Relaxed point defects in Ti2ScN3 (C2/m)

Each is one defect in a periodic cell, named by the atoms that it adds and removes. Nearby atoms may have rearranged, and its site needn't be the most stable one. Unless it was free, the lattice is the bulk crystal's, which may come from another functional.

One N vacancy (N47Sc16Ti32), relaxed in r2SCAN:
95
Lattice="10.5491 0 -0.0085 -1.7621 9.131 4.991 -1.7621 -9.131 4.991" pbc="T T T"
Ti 5.272 0 0.003
N 0.895 -1.481 1.217
N 6.169 -1.504 1.198
N 3.479 0.003 1.199
N 8.769 0.002 1.19
N 6.167 1.496 1.202
Sc 1.754 -3.054 2.488
Sc 7.036 -3.042 2.494
Sc -0.872 -1.518 2.492
Sc 4.406 -1.522 2.484
Ti 7.035 0.001 2.472
Sc 4.381 1.52 2.493
Sc 9.628 1.522 2.524
Sc 7.029 3.045 2.484
Sc 1.771 3.075 2.528
Ti 1.798 -0.074 2.591
N -0.019 -6.065 3.788
N 5.255 -6.056 3.773
N 2.665 -4.568 3.798
N 7.933 -4.561 3.775
N -0.019 -3.071 3.784
N 5.255 -3.068 3.774
N 2.629 -1.51 3.787
N 7.895 -1.488 3.773
N 0.027 -0.003 3.797
N 5.307 -0.002 3.796
N 2.619 1.491 3.779
N 7.902 1.496 3.77
N -0.017 3.066 3.779
N 5.26 3.069 3.777
N 2.661 4.559 3.786
N 7.934 4.562 3.791
N -0.019 6.062 3.787
N 5.255 6.057 3.777
Ti 8.737 -5.996 4.925
Ti 0.948 -7.599 4.953
Ti 6.18 -7.593 4.988
Ti 3.502 -6.092 4.993
Ti 0.848 -4.581 5.002
Ti 6.129 -4.575 4.989
Ti -1.759 -3.036 4.997
Ti 3.508 -3.03 4.974
Ti 0.868 -1.516 4.996
Ti 6.148 -1.532 4.988
Ti -1.747 -0.008 4.993
Ti 3.518 0.007 4.993
Ti 0.884 1.526 4.974
Ti 6.174 1.522 4.974
Ti 3.503 3.022 4.986
Ti -1.761 3.058 4.988
Ti 0.855 4.559 4.989
Ti 6.126 4.569 4.984
Ti -1.756 6.092 4.998
Ti 3.507 6.085 4.978
Ti 0.867 7.623 5.007
Ti 6.148 7.629 4.994
N 1.76 -6.067 6.195
N 7.046 -6.063 6.192
N -0.911 -4.572 6.186
N 4.361 -4.56 6.181
N 1.768 -3.074 6.199
N 7.039 -3.065 6.186
N -0.87 -1.498 6.202
N 4.408 -1.498 6.196
N 1.729 -0.003 6.184
N 7.002 0.002 6.177
N -0.87 1.493 6.199
N 4.406 1.492 6.194
N 1.768 3.07 6.196
N 7.042 3.069 6.188
N -0.91 4.564 6.185
N 4.364 4.567 6.176
N 1.769 6.057 6.197
N 7.041 6.062 6.183
Ti -2.632 -4.583 7.456
Ti 2.635 -4.58 7.455
Sc -0.01 -3.038 7.482
Sc 5.275 -3.041 7.492
Sc -2.634 -1.521 7.486
Sc 2.636 -1.529 7.484
Ti -0.012 -0.006 7.506
Ti 5.271 0.006 7.477
Sc -2.645 1.524 7.508
Sc 2.623 1.52 7.495
Sc -0.008 3.047 7.479
Sc 5.263 3.035 7.466
Ti -2.634 4.555 7.474
Ti 2.644 4.569 7.469
N 0.859 -1.494 8.773
N 6.136 -1.493 8.765
N -1.744 0.004 8.799
N 3.542 -0.001 8.782
N 0.854 1.498 8.77
N 6.138 1.504 8.774
Ti 6.988 -0.059 9.937
